Relaxed point defects in MnFe2Ge3 (Cmmm)

Each is one defect in a periodic cell, named by the atoms that it adds and removes. Nearby atoms may have rearranged, and its site needn't be the most stable one. Unless it was free, the lattice is the bulk crystal's, which may come from another functional.

Tc in place of one Mn atom (Fe16Ge24Mn7Tc, net moment 2 μB), relaxed in r2SCAN:
48
Lattice="4.9491 0 -8.2024 4.9491 0 8.2024 -4.9491 -8.7037 0" pbc="T T T"
Ge 0 -7.195 -6.147
Ge 2.478 -5.792 -6.149
Ge 2.471 -2.912 -6.149
Ge 4.949 -1.509 -6.147
Fe -1.237 -6.527 -4.097
Fe 1.237 -6.527 -4.097
Ge 0 -4.352 -4.101
Mn 2.475 -4.352 -4.101
Fe 3.712 -2.177 -4.097
Fe 6.186 -2.177 -4.097
Ge 2.475 0 -4.101
Mn 4.949 0 -4.091
Ge 2.471 -5.792 -2.053
Ge 2.478 -2.912 -2.053
Ge 0 -7.255 -2.049
Ge 4.949 -1.449 -2.049
Fe -1.242 -6.538 0
Fe 1.242 -6.538 0
Fe 3.703 -6.46 0
Fe 6.196 -6.46 0
Mn -2.475 -4.352 0
Ge 0 -4.395 0
Mn 2.475 -4.352 0
Ge 4.949 -4.309 0
Fe -1.247 -2.244 0
Fe 1.247 -2.244 0
Fe 3.707 -2.165 0
Fe 6.191 -2.165 0
Tc 0 0 0
Ge 2.486 0 0
Mn 4.949 0 0
Ge 7.412 0 0
Ge 0 -7.255 2.049
Ge 4.949 -1.449 2.049
Ge 2.471 -5.792 2.053
Ge 2.478 -2.912 2.053
Fe -1.237 -6.527 4.097
Fe 1.237 -6.527 4.097
Ge 0 -4.352 4.101
Mn 2.475 -4.352 4.101
Fe 3.712 -2.177 4.097
Fe 6.186 -2.177 4.097
Ge 2.475 0 4.101
Mn 4.949 0 4.091
Ge 0 -7.195 6.147
Ge 2.478 -5.792 6.149
Ge 2.471 -2.912 6.149
Ge 4.949 -1.509 6.147

Tc in place of one Fe atom (Fe15Ge24Mn8Tc, net moment 1 μB), relaxed in r2SCAN:
48
Lattice="4.9491 0 -8.2024 4.9491 0 8.2024 -4.9491 -8.7037 0" pbc="T T T"
Ge -0.029 -7.267 -6.133
Ge 2.514 -5.782 -6.133
Ge 2.49 -2.887 -6.14
Ge 4.944 -1.459 -6.14
Ge -2.472 -8.696 -4.076
Mn 0.006 -8.7 -4.094
Fe -1.232 -6.525 -4.099
Fe 1.243 -6.525 -4.085
Ge 4.957 -4.353 -4.076
Mn 2.479 -4.349 -4.094
Fe 1.242 -2.173 -4.1
Fe 3.717 -2.173 -4.084
Ge 0.021 -7.246 -2.053
Ge 2.464 -5.804 -2.054
Ge 2.474 -2.899 -2.045
Ge 4.96 -1.447 -2.045
Tc -3.706 -6.525 0.003
Fe -1.163 -6.506 0.002
Fe 1.243 -6.525 0.002
Fe 3.648 -6.544 0.002
Mn -2.417 -4.3 0.002
Ge 0.031 -4.337 0.002
Mn 2.483 -4.346 0.002
Ge 4.957 -4.343 0.002
Fe -1.232 -2.173 0.002
Fe 1.245 -2.175 0.002
Fe 3.717 -2.173 0.002
Fe 6.189 -2.171 0.002
Ge 2.477 -0.003 0.002
Mn 4.951 -0.001 0.002
Ge 7.403 -0.009 0.002
Mn 9.851 -0.046 0.002
Ge 2.474 -2.899 2.048
Ge 4.96 -1.447 2.048
Ge 0.021 -7.246 2.058
Ge 2.464 -5.804 2.058
Ge -2.472 -8.696 4.08
Mn 0.006 -8.7 4.098
Fe -1.232 -6.525 4.103
Fe 1.243 -6.525 4.09
Ge 4.957 -4.353 4.08
Mn 2.479 -4.349 4.098
Fe 1.242 -2.173 4.103
Fe 3.717 -2.173 4.087
Ge -0.029 -7.267 6.137
Ge 2.514 -5.783 6.137
Ge 2.49 -2.887 6.144
Ge 4.944 -1.459 6.144

Tc in place of one Ge atom (Fe16Ge23Mn8Tc), relaxed in r2SCAN:
48
Lattice="4.9491 0 -8.2024 4.9491 0 8.2024 -4.9491 -8.7037 0" pbc="T T T"
Ge 4.918 -1.381 -6.15
Tc 0.427 -7.51 -6.15
Ge 2.401 -5.813 -6.15
Ge 2.444 -2.89 -6.15
Fe -1.188 -6.545 -4.095
Fe 3.738 -6.483 -4.097
Ge -0.003 -4.334 -4.08
Mn 2.475 -4.325 -4.078
Fe 3.694 -2.177 -4.097
Fe 6.164 -2.204 -4.094
Fe 1.249 -6.495 -3.996
Mn 4.922 -0.016 -4.012
Ge -0.013 -7.267 -2.02
Ge 2.517 -5.805 -2.025
Ge 2.459 -2.852 -2.032
Ge 4.928 -1.451 -2.018
Ge 2.462 -8.696 -0.003
Fe -1.211 -6.483 -0.001
Fe 1.257 -6.525 0.023
Fe 3.761 -6.545 -0.002
Mn 2.484 -4.359 0.009
Ge 0.009 -4.349 0.007
Ge 4.946 -4.334 -0.017
Mn 7.424 -4.325 -0.02
Fe 1.215 -2.204 -0.003
Fe 3.679 -2.157 0.031
Fe 6.169 -2.165 0.007
Fe 8.643 -2.177 -0.001
Mn -0.027 -8.687 0.057
Ge -2.548 -8.65 0.456
Ge 0.015 -7.177 2.052
Ge 2.681 -5.897 2.053
Ge 2.432 -2.928 2.052
Ge 4.958 -1.475 2.052
Ge -2.548 -8.65 3.648
Mn -0.027 -8.687 4.048
Ge 2.462 -8.696 4.108
Fe 1.257 -6.524 4.082
Mn 2.484 -4.359 4.096
Ge 0.009 -4.349 4.098
Fe 3.679 -2.157 4.074
Fe 6.169 -2.165 4.098
Ge -0.014 -7.267 6.125
Ge 2.517 -5.805 6.13
Ge 2.459 -2.852 6.137
Ge 4.928 -1.451 6.122
Fe 1.249 -6.495 8.102
Mn 4.922 -0.016 8.117
